Relaxed surfaces of Rb2SiO3 (Cmce)

Miller indices refer to the conventional cell with roughly a = 5.5 Å, b = 11.9 Å, c = 13.1 Å. A slab's termination, or an adsorbate's site, needn't be the most stable one. Unless it was free, the lattice is the bulk crystal's, which may come from another functional.

A (010) slab (24 O, 16 Rb and 8 Si atoms), relaxed in r2SCAN:
48
Lattice="5.4408 0 0 0 13.0995 0 0 0 26.7302" pbc="T T F"
Rb 2.72 1.611 8.146
Rb 0 4.938 8.146
O 0 2.054 8.682
O 2.72 4.496 8.682
Rb 2.72 7.423 8.969
Rb 0 12.226 8.969
O 0 7.602 9.508
O 2.72 12.047 9.508
O 1.36 9.825 10.147
O 4.081 9.825 10.147
Si 0 2.341 10.26
Si 2.72 4.209 10.26
Si 0 8.87 10.486
Si 2.72 10.779 10.486
O 1.36 3.275 10.651
O 4.081 3.275 10.651
O 0 1.06 11.219
O 2.72 5.49 11.219
Rb 2.72 0.867 11.804
Rb 0 5.682 11.804
O 0 8.526 12.06
O 2.72 11.124 12.06
Rb 2.72 8.362 12.745
Rb 0 11.287 12.745
Rb 0 1.812 13.985
Rb 2.72 4.738 13.985
O 2.72 1.976 14.67
O 0 4.574 14.67
Rb 0 7.417 14.927
Rb 2.72 12.232 14.927
O 2.72 7.609 15.511
O 0 12.04 15.511
O 1.36 9.825 16.08
O 4.081 9.825 16.08
Si 2.72 2.32 16.244
Si 0 4.23 16.244
Si 2.72 8.891 16.471
Si 0 10.759 16.471
O 1.36 3.275 16.583
O 4.081 3.275 16.583
O 2.72 1.053 17.222
O 0 5.497 17.222
Rb 0 0.874 17.762
Rb 2.72 5.676 17.762
O 2.72 8.604 18.048
O 0 11.045 18.048
Rb 0 8.161 18.584
Rb 2.72 11.488 18.584

A (001) slab (12 O, 8 Rb and 4 Si atoms), relaxed in r2SCAN:
24
Lattice="5.4408 0 0 2.7204 6.002 0 0 0 27.2208" pbc="T T F"
Rb 5.441 1.465 8.016
O 2.72 2.159 8.171
Rb 5.441 5.476 8.932
O 2.72 4.783 9.057
Si 2.72 3.209 9.369
O 1.354 2.856 10.326
O 4.086 2.856 10.326
Si 5.441 3.181 11.285
O 5.441 4.74 11.676
Rb 2.72 5.381 11.869
O 5.441 2.15 12.51
Rb 2.72 1.631 12.7
Rb 5.441 4.371 14.521
O 2.72 3.852 14.711
Rb 5.441 0.621 15.352
O 2.72 1.262 15.545
Si 2.72 2.821 15.936
O 4.075 3.146 16.895
O 6.807 3.146 16.895
Si 5.441 2.793 17.852
O 5.441 1.219 18.164
Rb 2.72 0.526 18.289
O 5.441 3.843 19.05
Rb 2.72 4.537 19.205

A (021) slab (24 O, 16 Rb and 8 Si atoms), relaxed in r2SCAN:
48
Lattice="5.4408 0 0 2.7204 14.409 0 0 0 29.7067" pbc="T T F"
Rb 2.72 6.64 7.975
O 5.441 6.739 8.686
Rb 5.441 3.934 9.553
O 2.72 4.552 9.8
Si 5.441 7.227 10.21
O 5.441 8.779 10.578
O 1.372 6.553 10.971
O 4.069 6.553 10.971
Si 2.72 5.539 11.068
Rb 2.72 9.125 11.17
Rb 2.72 2.131 11.342
O 5.441 2.349 11.934
O 2.72 4.857 12.514
Rb 5.441 5.082 13.113
Rb 2.72 12.508 13.183
Rb 5.441 9.806 13.31
Si 5.441 1.675 13.384
O 1.361 0.673 13.495
O 4.08 0.673 13.495
O 5.441 12.806 13.781
O 2.72 9.733 13.942
Si 5.441 14.349 14.186
O 5.441 2.666 14.646
Rb 2.72 6.888 14.583
Rb 2.72 3.112 15.124
O 5.441 7.334 15.06
Si 2.72 10.06 15.521
O 2.72 0.268 15.765
O 2.72 11.603 15.926
O 4.08 9.327 16.211
O 6.802 9.327 16.211
Si 5.441 8.325 16.322
Rb 5.441 0.194 16.397
Rb 5.441 11.901 16.524
Rb 5.441 4.919 16.594
O 2.72 5.143 17.193
O 5.441 7.651 17.773
Rb 2.72 7.87 18.364
Rb 2.72 0.876 18.537
Si 2.72 4.461 18.638
O 1.372 3.447 18.736
O 4.069 3.447 18.736
O 5.441 1.221 19.129
Si 5.441 2.773 19.497
O 2.72 5.449 19.906
Rb 5.441 6.066 20.154
O 5.441 3.262 21.02
Rb 2.72 3.36 21.732

A (041) slab (48 O, 32 Rb and 16 Si atoms), relaxed in r2SCAN with the first 58 atoms held:
96
Lattice="5.4408 0 0 2.7204 26.8776 0 0 0 31.5053" pbc="T T F"
O 1.36 11.548 11.928
O 4.081 11.548 11.928
Si 5.441 12.551 12.049
Si 2.72 10.698 12.473
Rb 5.441 15.953 12.508
Rb 2.72 0.836 13.146
Si 5.441 6.091 13.181
O 5.441 13.252 13.494
Si 2.72 4.239 13.606
O 5.441 0.761 13.708
O 1.36 5.241 13.727
O 4.081 5.241 13.727
Rb 5.441 20.215 13.8
O 5.441 7.523 13.896
O 2.72 10.696 14.079
Rb 2.72 13.568 14.119
Rb 2.72 23.063 14.212
Rb 2.72 7.835 14.368
Rb 2.72 17.33 14.461
O 2.72 20.202 14.501
O 5.441 23.376 14.685
Rb 5.441 10.684 14.78
O 2.72 3.26 14.872
O 4.081 25.657 14.853
O 6.801 25.657 14.853
Si 2.72 26.66 14.974
O 5.441 17.646 15.086
Rb 5.441 3.185 15.434
Si 5.441 24.807 15.399
Rb 5.441 14.945 16.072
Si 2.72 20.2 16.107
O 5.441 0.484 16.419
Si 5.441 18.347 16.531
O 2.72 14.87 16.633
Rb 5.441 7.446 16.726
O 4.081 19.35 16.652
O 6.801 19.35 16.652
O 2.72 21.632 16.821
Rb 2.72 0.799 17.044
O 5.441 24.805 17.005
Rb 2.72 10.294 17.137
Rb 5.441 21.944 17.293
Rb 2.72 4.562 17.386
O 2.72 7.434 17.426
O 5.441 10.607 17.61
Rb 2.72 24.793 17.705
O 1.36 12.889 17.778
O 4.081 12.889 17.778
O 5.441 17.369 17.797
Si 2.72 13.891 17.899
O 5.441 4.878 18.011
Si 5.441 12.039 18.324
Rb 2.72 17.294 18.359
Rb 5.441 2.176 18.997
Si 2.72 7.431 19.032
Si 5.441 5.579 19.456
O 1.36 6.581 19.577
O 4.081 6.581 19.577
Rb 2.72 18.645 7.908
O 5.441 18.551 8.608
Rb 5.441 15.636 8.823
O 2.72 16.193 9.222
Rb 2.72 13.479 10.192
Si 5.441 18.707 10.199
Si 2.72 16.878 10.676
O 5.441 13.54 10.789
O 4.069 17.89 10.803
O 6.813 17.89 10.803
O 5.441 20.14 10.896
Rb 2.72 6.311 10.98
Rb 5.441 8.965 11.273
O 5.441 6.073 11.578
Rb 2.72 20.376 11.577
Rb 5.441 3.053 11.731
O 2.72 9.252 11.783
O 2.72 15.9 11.939
O 2.72 3.56 12.153
O 2.72 14.569 19.352
O 2.72 2.23 19.566
O 2.72 8.878 19.722
Rb 5.441 15.077 19.775
O 5.441 12.056 19.927
Rb 5.441 24.632 19.928
Rb 5.441 9.165 20.232
Rb 2.72 11.819 20.525
O 2.72 24.868 20.609
O 1.372 0.24 20.703
O 4.069 0.24 20.703
O 5.441 4.59 20.717
Si 2.72 1.252 20.83
Rb 2.72 4.651 21.313
Si 2.72 26.301 21.306
O 2.72 1.937 22.283
Rb 5.441 2.494 22.682
O 2.72 26.457 22.897
Rb 5.441 26.362 23.597
